Relaxed structures: Fm-3m TbTe(100) on P4/mbm Nb3Si2(100)

9 cells of TbTe(100) on 7 of Nb3Si2(100), with [011] along [013]; the film is strained by +1.3% and −4.5% in the plane and +0.5% along its normal. The learned potential PET-MAD placed the film on the substrate, for up to three pairs of terminations. DFT then relaxed up to 6 Å on each side of the interface, with the rest of the substrate held and the rest of the film rigid, and the same atoms of each slab alone.

The interface (84 Nb, 56 Si, 36 Tb and 36 Te atoms), relaxed in r2SCAN+rVV10:
212
Lattice="-10.4923 6.7197 0 -3.4974 -13.4395 0 0 0 38.4" pbc="T T F"
Si -6.993 -10.953 6.9
Si -3.495 -10.953 6.9
Si -10.49 -4.233 6.9
Si -6.993 -4.233 6.9
Si -3.495 -4.233 6.9
Si -10.49 2.486 6.9
Si -6.993 2.486 6.9
Nb -8.742 -9.134 7.454
Nb -5.245 -9.134 7.454
Nb -12.239 -2.415 7.454
Nb -8.742 -2.415 7.454
Nb -5.245 -2.415 7.454
Nb -1.747 -2.415 7.454
Nb -8.742 4.305 7.454
Nb -5.246 -12.259 8.346
Nb -12.241 -5.54 8.346
Nb -8.744 -5.54 8.346
Nb -5.246 -5.54 8.346
Nb -1.749 -5.54 8.346
Nb -8.744 1.18 8.346
Nb -5.246 1.18 8.346
Si -10.491 -7.539 8.468
Si -6.993 -7.539 8.468
Si -3.496 -7.539 8.468
Si -10.491 -0.82 8.468
Si -6.993 -0.82 8.468
Si -3.496 -0.82 8.468
Si -10.491 5.9 8.468
Nb -6.993 -10.076 9.458
Nb -3.496 -10.076 9.458
Nb -10.491 -3.356 9.458
Nb -6.993 -3.356 9.458
Nb -3.496 -3.356 9.458
Nb -10.491 3.364 9.458
Nb -6.993 3.363 9.458
Si -3.499 -12.609 10.271
Si -10.493 -5.889 10.271
Si -6.996 -5.889 10.271
Si -3.499 -5.889 10.271
Si -10.493 0.83 10.271
Si -6.996 0.83 10.271
Si -3.499 0.83 10.271
Nb -8.744 -7.852 10.625
Nb -5.246 -7.852 10.625
Nb -12.241 -1.132 10.625
Nb -8.744 -1.132 10.625
Nb -5.246 -1.132 10.625
Nb -1.749 -1.132 10.625
Nb -8.744 5.587 10.625
Nb -5.247 -11.245 11.654
Nb -12.241 -4.526 11.654
Nb -8.744 -4.526 11.654
Nb -5.247 -4.526 11.654
Nb -1.749 -4.526 11.654
Nb -8.744 2.194 11.654
Nb -5.247 2.194 11.654
Si -6.995 -9.225 11.934
Si -3.497 -9.225 11.934
Si -10.492 -2.505 11.934
Si -6.995 -2.505 11.934
Si -3.497 -2.505 11.934
Si -10.492 4.215 11.934
Si -6.995 4.215 11.934
Nb -10.492 -6.72 12.789
Nb -6.995 -6.72 12.789
Nb -3.497 -6.72 12.789
Nb -10.492 0 12.789
Nb -6.995 0 12.789
Nb -3.497 0 12.789
Nb 0 0 12.789
Si -6.995 -10.934 13.644
Si -3.497 -10.934 13.644
Si -10.492 -4.215 13.644
Si -6.995 -4.215 13.644
Si -3.497 -4.215 13.644
Si -10.492 2.505 13.644
Si -6.995 2.505 13.644
Nb -8.744 -8.926 13.943
Nb -5.246 -8.926 13.943
Nb -12.241 -2.206 13.943
Nb -8.744 -2.206 13.943
Nb -5.246 -2.206 13.943
Nb -1.749 -2.206 13.943
Nb -8.744 4.514 13.943
Nb -5.241 -12.307 14.96
Nb -12.225 -5.606 14.952
Nb -8.765 -5.588 14.983
Nb -5.265 -5.581 14.975
Nb -1.756 -5.586 14.96
Nb -8.734 1.13 14.987
Nb -5.242 1.141 14.978
Si -10.483 -7.602 15.323
Si -7.019 -7.58 15.304
Si -3.508 -7.567 15.284
Si -10.487 -0.87 15.314
Si -7.009 -0.855 15.311
Si -3.474 -0.85 15.278
Si -10.479 5.844 15.278
Nb -7.016 -10.071 16.181
Nb -3.461 -10.067 16.157
Nb -10.489 -3.364 16.202
Nb -7.032 -3.358 16.191
Nb -3.49 -3.344 16.197
Nb -6.979 3.329 16.215
Nb -10.505 3.355 16.178
Si -3.437 -12.604 16.92
Si -10.501 -5.871 17.015
Si -7.066 -5.861 16.984
Si -3.518 -5.862 16.972
Si -3.5 0.828 16.99
Si -10.515 0.862 16.961
Si -6.952 0.832 17.072
Nb -5.274 -7.838 17.242
Nb -5.225 -1.188 17.204
Nb -12.282 -1.093 17.278
Nb -8.738 -1.124 17.348
Nb -1.707 -1.14 17.265
Nb -8.732 5.525 17.299
Nb -8.762 -7.894 17.371
Nb -5.176 -11.19 18.073
Nb -12.276 -4.485 18.236
Nb -5.284 -4.5 18.18
Nb -1.8 -4.489 18.209
Nb -8.768 2.196 18.224
Nb -8.792 -4.489 18.328
Nb -5.179 2.251 18.315
Si -3.515 -9.164 18.748
Si -10.6 -2.45 18.716
Si -6.879 -9.249 18.808
Si -7.032 -2.597 18.814
Si -7.035 4.096 18.845
Si -10.463 4.175 18.779
Si -3.513 -2.376 18.854
Nb -6.958 -6.652 19.434
Nb -6.266 -0.2 19.436
Nb -0.016 -0.008 19.351
Nb -10.624 0.12 19.405
Nb -10.579 -6.783 19.451
Nb -3.707 -6.59 19.49
Nb -3.123 0.132 19.506
Tb -4.977 -10.319 21.007
Tb -8.541 -8.688 21.102
Tb -9.505 -2.358 21.211
Tb -7.543 1.841 21.22
Te -8.992 -5.462 21.38
Tb -6.171 -4.242 21.382
Te -4.47 1.746 21.427
Te -3.162 -4.193 21.52
Tb -10.852 3.69 21.543
Te -5.479 -7.35 21.754
Te -1.173 0.01 21.84
Te -7.996 4.713 21.78
Te -12.477 -3.06 21.851
Tb -12.185 -5.923 22.022
Te -6.842 -1.274 22.001
Tb -3.881 -1.322 22.057
Te -10.14 0.654 22.05
Tb -2.458 -6.946 22.242
Tb -4.376 2.098 24.515
Tb -9.079 -5.325 24.568
Tb -3.239 -3.827 24.605
Te -8.443 -8.333 24.661
Tb -5.512 -7.552 24.77
Tb -0.877 -0.077 24.782
Tb -7.889 4.436 24.788
Te -6.162 -4.581 24.881
Tb -12.555 -3.097 24.856
Te -9.612 -2.365 24.939
Tb -6.668 -1.596 24.907
Tb -10.208 0.628 24.942
Te -10.803 3.639 24.927
Te -5 -10.541 24.982
Te -7.275 1.447 24.996
Te -11.95 -6.056 25.162
Te -3.768 -0.837 25.165
Te -2.64 -6.782 25.257
Te -5.548 -7.541 27.87
Te -9.045 -5.301 27.87
Te -3.216 -3.808 27.87
Te -12.542 -3.061 27.87
Te -6.713 -1.568 27.87
Te -0.884 -0.075 27.87
Te -10.211 0.672 27.87
Te -4.382 2.165 27.87
Te -7.879 4.405 27.87
Tb -4.966 -10.531 28.462
Tb -8.463 -8.291 28.462
Tb -2.634 -6.797 28.462
Tb -11.961 -6.051 28.462
Tb -6.132 -4.558 28.462
Tb -9.629 -2.318 28.462
Tb -3.8 -0.824 28.462
Tb -7.298 1.416 28.462
Tb -10.795 3.655 28.462
Tb -5.551 -7.543 30.843
Tb -9.049 -5.303 30.843
Tb -3.219 -3.81 30.843
Tb -12.546 -3.064 30.843
Tb -6.717 -1.57 30.843
Tb -0.888 -0.077 30.843
Tb -10.214 0.67 30.843
Tb -4.385 2.163 30.843
Tb -7.883 4.403 30.843
Te -4.968 -10.53 31.575
Te -8.465 -8.29 31.575
Te -2.636 -6.796 31.575
Te -11.963 -6.05 31.575
Te -6.133 -4.557 31.575
Te -9.631 -2.317 31.575
Te -3.802 -0.823 31.575
Te -7.299 1.417 31.575
Te -10.797 3.656 31.575

The strained slab of Fm-3m TbTe(100) alone (36 Tb and 36 Te atoms), relaxed in r2SCAN+rVV10:
72
Lattice="-10.4923 6.7197 0 -3.4974 -13.4395 0 0 0 24" pbc="T T F"
Te -5.535 -7.554 6.896
Te -9.033 -5.314 6.896
Te -3.204 -3.821 6.896
Te -12.53 -3.074 6.896
Te -6.701 -1.581 6.896
Te -0.872 -0.088 6.896
Te -10.198 0.659 6.896
Te -4.37 2.152 6.896
Te -7.867 4.392 6.896
Tb -4.952 -10.54 7.648
Tb -8.45 -8.301 7.648
Tb -2.621 -6.807 7.648
Tb -11.947 -6.061 7.648
Tb -6.118 -4.567 7.648
Tb -9.616 -2.327 7.648
Tb -3.786 -0.834 7.648
Tb -7.284 1.406 7.648
Tb -10.781 3.646 7.648
Tb -5.535 -7.553 10.01
Tb -9.032 -5.313 10.01
Tb -3.203 -3.82 10.01
Tb -12.53 -3.073 10.01
Tb -6.701 -1.58 10.01
Tb -0.872 -0.086 10.01
Tb -10.198 0.66 10.01
Tb -4.369 2.154 10.01
Tb -7.866 4.393 10.01
Te -4.952 -10.54 10.68
Te -8.449 -8.3 10.68
Te -2.62 -6.806 10.68
Te -11.947 -6.06 10.68
Te -6.118 -4.566 10.68
Te -9.615 -2.327 10.68
Te -3.786 -0.833 10.68
Te -7.284 1.407 10.68
Te -10.781 3.646 10.68
Te -5.533 -7.552 13.347
Te -9.03 -5.312 13.347
Te -3.201 -3.819 13.347
Te -12.527 -3.072 13.347
Te -6.699 -1.579 13.347
Te -0.869 -0.086 13.347
Te -10.196 0.661 13.347
Te -4.367 2.154 13.347
Te -7.864 4.394 13.347
Tb -4.951 -10.542 13.938
Tb -8.448 -8.302 13.938
Tb -2.619 -6.809 13.938
Tb -11.946 -6.062 13.938
Tb -6.117 -4.569 13.938
Tb -9.614 -2.329 13.938
Tb -3.785 -0.835 13.938
Tb -7.283 1.404 13.938
Tb -10.78 3.644 13.938
Tb -5.536 -7.554 16.319
Tb -9.034 -5.314 16.319
Tb -3.205 -3.821 16.319
Tb -12.531 -3.075 16.319
Tb -6.702 -1.581 16.319
Tb -0.873 -0.088 16.319
Tb -10.2 0.659 16.319
Tb -4.37 2.152 16.319
Tb -7.868 4.392 16.319
Te -4.953 -10.541 17.051
Te -8.45 -8.301 17.051
Te -2.621 -6.808 17.051
Te -11.948 -6.061 17.051
Te -6.119 -4.568 17.051
Te -9.616 -2.328 17.051
Te -3.787 -0.834 17.051
Te -7.285 1.406 17.051
Te -10.782 3.645 17.051

The interface (84 Nb, 56 Si, 36 Tb and 36 Te atoms), relaxed in r2SCAN+rVV10:
212
Lattice="-10.4923 6.7197 0 -3.4974 -13.4395 0 0 0 38.4" pbc="T T F"
Nb -5.247 -12.169 7.033
Nb -12.242 -5.45 7.033
Nb -8.744 -5.45 7.033
Nb -5.247 -5.45 7.033
Nb -1.749 -5.45 7.033
Nb -8.744 1.27 7.033
Nb -5.247 1.27 7.033
Si -10.494 -7.509 7.072
Si -6.996 -7.509 7.072
Si -3.499 -7.509 7.072
Si -10.494 -0.789 7.072
Si -6.996 -0.789 7.072
Si -3.499 -0.789 7.072
Si -10.494 5.93 7.072
Nb -6.997 -10.067 7.933
Nb -3.499 -10.067 7.933
Nb -10.494 -3.348 7.933
Nb -6.997 -3.348 7.933
Nb -3.499 -3.348 7.933
Nb -10.494 3.372 7.933
Nb -6.997 3.372 7.933
Si -3.499 -12.578 8.835
Si -10.493 -5.858 8.835
Si -6.996 -5.858 8.835
Si -3.499 -5.858 8.835
Si -10.493 0.862 8.835
Si -6.996 0.862 8.835
Si -3.499 0.862 8.835
Nb -12.241 -7.836 9.164
Nb -8.744 -7.836 9.164
Nb -5.246 -7.836 9.164
Nb -12.241 -1.116 9.164
Nb -8.744 -1.117 9.164
Nb -5.246 -1.117 9.164
Nb -1.749 -1.116 9.164
Nb -5.247 -11.242 10.181
Nb -12.242 -4.523 10.181
Nb -8.744 -4.523 10.181
Nb -5.247 -4.523 10.181
Nb -1.749 -4.523 10.181
Nb -8.744 2.197 10.181
Nb -5.247 2.197 10.181
Si -6.996 -9.257 10.438
Si -3.498 -9.257 10.438
Si -10.493 -2.537 10.438
Si -6.996 -2.537 10.438
Si -3.498 -2.537 10.438
Si -10.493 4.182 10.438
Si -6.996 4.182 10.438
Nb -10.494 -6.729 11.313
Nb -6.997 -6.729 11.313
Nb -3.499 -6.729 11.313
Nb -10.494 -0.01 11.313
Nb -6.997 -0.01 11.313
Nb -3.5 -0.01 11.313
Nb -0.002 -0.01 11.313
Si -6.995 -10.934 12.154
Si -3.497 -10.934 12.154
Si -10.492 -4.215 12.154
Si -6.995 -4.215 12.154
Si -3.497 -4.215 12.154
Si -10.492 2.505 12.154
Si -6.995 2.505 12.154
Nb -8.744 -8.926 12.453
Nb -5.246 -8.926 12.453
Nb -12.241 -2.206 12.453
Nb -8.744 -2.206 12.453
Nb -5.246 -2.206 12.453
Nb -1.749 -2.206 12.453
Nb -8.744 4.514 12.453
Nb -5.246 -12.286 13.505
Nb -12.241 -5.566 13.505
Nb -8.744 -5.566 13.505
Nb -5.246 -5.566 13.505
Nb -1.749 -5.566 13.505
Nb -8.744 1.154 13.505
Nb -5.246 1.154 13.505
Si -10.492 -7.575 13.804
Si -6.995 -7.575 13.804
Si -3.497 -7.575 13.804
Si -10.492 -0.855 13.804
Si -6.995 -0.855 13.804
Si -3.497 -0.855 13.804
Si -10.492 5.865 13.804
Nb -3.481 -3.378 14.647
Nb -6.993 -10.09 14.651
Nb -3.491 -10.094 14.69
Nb -10.5 -3.378 14.675
Nb -7.004 -3.367 14.653
Nb -10.499 3.346 14.675
Nb -7.002 3.344 14.672
Si -6.988 -5.908 15.518
Si -3.483 -5.898 15.532
Si -3.492 0.838 15.517
Si -3.477 -12.625 15.573
Si -10.499 -5.899 15.563
Si -10.504 0.825 15.554
Si -6.997 0.811 15.566
Nb -8.735 -7.876 15.788
Nb -5.236 -7.882 15.79
Nb -12.244 -1.161 15.795
Nb -8.741 -1.151 15.784
Nb -5.239 -1.164 15.776
Nb -1.742 -1.145 15.769
Nb -8.742 5.555 15.799
Nb -5.25 -4.498 16.748
Nb -5.222 -11.225 16.824
Nb -8.715 -4.522 16.803
Nb -8.761 2.227 16.827
Nb -5.247 2.212 16.812
Nb -12.24 -4.485 16.853
Nb -1.756 -4.522 16.859
Si -7 -9.248 17.138
Si -6.994 -2.502 17.129
Si -3.469 -2.522 17.117
Si -3.498 -9.21 17.208
Si -10.464 -2.474 17.152
Si -10.526 4.233 17.165
Si -6.969 4.226 17.152
Nb -3.454 -0.014 18.02
Nb -7.03 -6.721 18.062
Nb -3.557 -6.697 18.077
Nb -10.439 0.006 18.126
Nb -10.42 -6.707 18.159
Nb -7.016 0.017 18.168
Nb -0.025 0.009 18.166
Si -6.974 -11.008 18.832
Si -10.378 -4.158 18.799
Si -6.906 -4.231 18.881
Si -3.712 -4.155 18.867
Nb -5.246 -2.057 18.896
Si -7.038 2.539 18.866
Si -10.432 2.599 18.937
Nb -8.713 4.661 18.937
Si -3.579 -10.822 19.011
Nb -8.734 -8.883 19.033
Nb -5.346 -8.789 19.006
Nb -8.65 -2.168 19.012
Nb -12.175 -2.088 19.008
Nb -1.813 -2.121 19.01
Tb -1.893 -5.578 20.524
Tb -11.958 -5.072 20.786
Te -4.839 -6.711 21.082
Te -6.46 -0.646 21.109
Tb -3.502 0.222 21.133
Te -10.764 -7.873 21.232
Tb -7.821 -6.919 21.431
Te -7.463 -9.992 21.512
Te -8.829 -4.028 21.598
Tb -5.69 -3.701 21.557
Tb -10.253 4.731 21.636
Te -2.713 -2.739 21.736
Tb -6.851 2.501 21.673
Te -4.148 -12.575 21.827
Te -12.149 -1.962 21.803
Tb -9.365 -1.06 21.847
Tb -4.431 -9.622 21.908
Te -9.77 1.811 21.89
Tb -5.073 -6.437 24.204
Tb -6.271 -0.469 24.216
Tb -10.851 -7.934 24.342
Tb -7.421 -10.106 24.515
Tb -8.556 -4.178 24.595
Tb -2.705 -2.669 24.688
Tb -12.075 -1.964 24.73
Tb -3.934 -12.355 24.762
Te -7.962 -7.138 24.762
Te -11.476 -4.973 24.824
Te -5.637 -3.435 24.784
Te -3.393 0.303 24.753
Tb -9.739 1.77 24.788
Te -6.807 2.509 24.873
Te -10.261 4.799 24.909
Te -4.53 -9.354 24.999
Te -2.202 -5.686 24.951
Te -9.114 -1.206 24.976
Te -3.926 -12.409 27.711
Te -7.423 -10.169 27.711
Te -10.921 -7.929 27.711
Te -5.092 -6.436 27.711
Te -8.589 -4.196 27.711
Te -2.76 -2.703 27.711
Te -12.087 -1.956 27.711
Te -6.258 -0.463 27.711
Te -9.755 1.777 27.711
Tb -4.51 -9.425 28.302
Tb -8.008 -7.186 28.302
Tb -2.179 -5.692 28.302
Tb -11.505 -4.946 28.302
Tb -5.676 -3.452 28.302
Tb -9.174 -1.213 28.302
Tb -3.345 0.281 28.302
Tb -6.842 2.521 28.302
Tb -10.339 4.761 28.302
Tb -3.93 -12.411 30.683
Tb -7.427 -10.171 30.683
Tb -10.925 -7.931 30.683
Tb -5.096 -6.438 30.683
Tb -8.593 -4.198 30.683
Tb -2.764 -2.705 30.683
Tb -12.09 -1.958 30.683
Tb -6.261 -0.465 30.683
Tb -9.759 1.775 30.683
Te -4.512 -9.425 31.415
Te -8.01 -7.185 31.415
Te -2.18 -5.691 31.415
Te -11.507 -4.945 31.415
Te -5.678 -3.451 31.415
Te -9.175 -1.211 31.415
Te -3.346 0.282 31.415
Te -6.844 2.522 31.415
Te -10.341 4.762 31.415

The interface (84 Nb, 56 Si, 36 Tb and 36 Te atoms), relaxed in r2SCAN+rVV10:
212
Lattice="-10.4923 6.7197 0 -3.4974 -13.4395 0 0 0 38.4" pbc="T T F"
Nb -10.493 -6.761 6.847
Nb -6.995 -6.761 6.847
Nb -3.498 -6.761 6.847
Nb -10.493 -0.041 6.847
Nb -6.995 -0.041 6.847
Nb -3.498 -0.041 6.847
Nb -10.493 6.678 6.847
Si -6.994 -10.875 7.283
Si -3.497 -10.875 7.283
Si -10.491 -4.155 7.283
Si -6.994 -4.155 7.283
Si -3.497 -4.155 7.283
Si -10.491 2.564 7.283
Si -6.994 2.564 7.283
Nb -8.742 -8.958 7.939
Nb -5.245 -8.958 7.939
Nb -12.24 -2.239 7.939
Nb -8.742 -2.239 7.939
Nb -5.245 -2.239 7.939
Nb -1.747 -2.239 7.939
Nb -8.742 4.481 7.939
Nb -12.24 -5.602 8.719
Nb -8.743 -5.602 8.719
Nb -5.245 -5.602 8.719
Nb -1.748 -5.602 8.719
Nb -8.743 1.118 8.719
Nb -5.245 1.118 8.719
Nb -1.748 1.118 8.719
Si -10.491 -7.602 9.199
Si -6.994 -7.602 9.199
Si -3.496 -7.602 9.199
Si -10.491 -0.882 9.199
Si -6.994 -0.882 9.199
Si -3.496 -0.882 9.199
Si -10.491 5.838 9.199
Nb -6.997 -10.1 9.944
Nb -3.499 -10.1 9.944
Nb -10.494 -3.38 9.944
Nb -6.997 -3.38 9.944
Nb -3.499 -3.38 9.944
Nb -10.494 3.339 9.944
Nb -6.997 3.339 9.944
Si -3.497 -12.574 10.808
Si -10.492 -5.855 10.808
Si -6.995 -5.855 10.808
Si -3.497 -5.855 10.808
Si -10.492 0.865 10.808
Si -6.995 0.865 10.808
Si -3.497 0.865 10.808
Nb -8.743 -7.84 11.162
Nb -5.246 -7.84 11.162
Nb -12.241 -1.12 11.162
Nb -8.743 -1.12 11.162
Nb -5.246 -1.12 11.162
Nb -1.748 -1.12 11.162
Nb -8.743 5.6 11.162
Nb -5.246 -11.233 12.161
Nb -12.241 -4.514 12.161
Nb -8.744 -4.514 12.161
Nb -5.246 -4.514 12.161
Nb -1.749 -4.514 12.161
Nb -8.744 2.206 12.161
Nb -5.246 2.206 12.161
Si -6.995 -9.225 12.46
Si -3.497 -9.225 12.46
Si -10.492 -2.505 12.46
Si -6.995 -2.505 12.46
Si -3.497 -2.505 12.46
Si -10.492 4.215 12.46
Si -6.995 4.215 12.46
Nb -10.492 -6.72 13.315
Nb -6.995 -6.72 13.315
Nb -3.497 -6.72 13.315
Nb -10.492 0 13.315
Nb -6.995 0 13.315
Nb -3.497 0 13.315
Nb 0 0 13.315
Si -7 -10.929 14.168
Si -3.491 -10.931 14.163
Si -10.489 -4.203 14.19
Si -7 -4.207 14.18
Si -3.492 -4.211 14.174
Si -10.477 2.515 14.179
Si -6.994 2.511 14.176
Nb -5.248 -8.903 14.441
Nb -1.742 -2.207 14.445
Nb -8.738 -8.911 14.454
Nb -12.237 -2.195 14.457
Nb -8.749 -2.198 14.469
Nb -5.255 -2.202 14.46
Nb -8.725 4.521 14.462
Nb -1.747 1.108 15.447
Nb -12.226 -5.581 15.51
Nb -8.738 -5.553 15.546
Nb -5.246 -5.555 15.517
Nb -1.724 -5.576 15.51
Nb -8.743 1.137 15.524
Nb -5.253 1.123 15.492
Si -10.461 -7.54 15.843
Si -6.992 -7.521 15.838
Si -3.495 -7.54 15.813
Si -3.505 -0.853 15.812
Si -7.008 -0.845 15.849
Si -10.477 5.874 15.804
Si -10.487 -0.833 15.858
Nb -7.007 -10.069 16.657
Nb -3.501 -10.082 16.651
Nb -10.533 -3.384 16.734
Nb -7.014 -3.373 16.694
Nb -3.479 -3.362 16.672
Nb -10.463 3.335 16.701
Nb -6.958 3.36 16.69
Si -3.447 -12.684 17.633
Si -3.447 -5.937 17.641
Si -3.514 0.733 17.608
Si -6.994 0.819 17.632
Nb -5.235 -7.859 17.693
Si -10.527 -5.938 17.709
Si -6.947 -5.886 17.744
Nb -12.264 -1.191 17.717
Nb -1.711 -1.173 17.677
Si -10.487 0.779 17.716
Nb -8.737 5.509 17.698
Nb -8.68 -7.885 17.75
Nb -8.733 -1.216 17.794
Nb -5.287 -1.199 17.753
Nb -5.256 -11.116 18.451
Nb -5.104 -4.335 18.725
Nb -5.176 2.29 18.697
Nb -8.714 2.378 18.704
Nb -12.308 -4.375 18.768
Nb -8.768 -4.414 18.816
Nb -1.754 -4.354 18.761
Si -3.437 -2.388 19.105
Si -6.886 -9.264 19.23
Si -3.646 -9.28 19.181
Si -10.481 4.234 19.24
Si -6.874 4.235 19.208
Si -6.992 -2.598 19.286
Si -10.585 -2.445 19.259
Tb -7.189 0.278 20.492
Tb -12.05 -7.386 20.752
Tb -2.3 -7.89 21.12
Tb -5.029 -10.993 21.325
Te -3.307 -4.87 21.324
Tb -6.393 -5.108 21.362
Tb -8.562 -9.067 21.502
Te -9.227 -6.079 21.455
Tb -3.814 -1.777 21.725
Te -4.464 1.305 21.653
Tb -9.591 -3.037 21.772
Tb -10.923 2.948 21.794
Te -12.488 -4.249 21.858
Te -0.934 -0.663 21.936
Te -10.054 -0.01 21.871
Te -7.944 3.166 21.92
Te -5.492 -8.072 22.011
Te -6.732 -2.183 22.201
Tb -3.27 -4.636 24.441
Tb -9.091 -6.119 24.534
Tb -12.598 -3.892 24.829
Tb -10.253 -0.163 24.836
Tb -4.457 1.351 24.751
Te -5.031 -11.348 24.938
Te -8.545 -9.098 24.886
Tb -5.609 -8.377 24.924
Te -6.172 -5.376 24.935
Tb -0.889 -0.902 24.886
Tb -7.987 3.581 24.863
Te -2.675 -7.595 25.006
Te -3.818 -1.662 25.018
Te -9.678 -3.169 25.051
Tb -6.747 -2.418 25.051
Te -10.905 2.819 25.072
Te -11.966 -6.859 25.17
Te -7.345 0.603 25.213
Te -5.586 -8.334 27.91
Te -9.084 -6.094 27.91
Te -3.255 -4.601 27.91
Te -12.581 -3.855 27.91
Te -6.752 -2.361 27.91
Te -0.923 -0.868 27.91
Te -10.25 -0.121 27.91
Te -4.421 1.372 27.91
Te -7.918 3.612 27.91
Tb -5.005 -11.324 28.501
Tb -8.502 -9.084 28.501
Tb -2.673 -7.59 28.501
Tb -12 -6.844 28.501
Tb -6.171 -5.351 28.501
Tb -9.668 -3.111 28.501
Tb -3.839 -1.617 28.501
Tb -7.337 0.623 28.501
Tb -10.834 2.862 28.501
Tb -5.59 -8.336 30.882
Tb -9.088 -6.097 30.882
Tb -3.259 -4.603 30.882
Tb -12.585 -3.857 30.882
Tb -6.756 -2.363 30.882
Tb -0.927 -0.87 30.882
Tb -10.253 -0.124 30.882
Tb -4.424 1.37 30.882
Tb -7.922 3.61 30.882
Te -5.007 -11.323 31.614
Te -8.504 -9.083 31.614
Te -2.675 -7.59 31.614
Te -12.002 -6.843 31.614
Te -6.173 -5.35 31.614
Te -9.67 -3.11 31.614
Te -3.841 -1.617 31.614
Te -7.338 0.623 31.614
Te -10.836 2.863 31.614
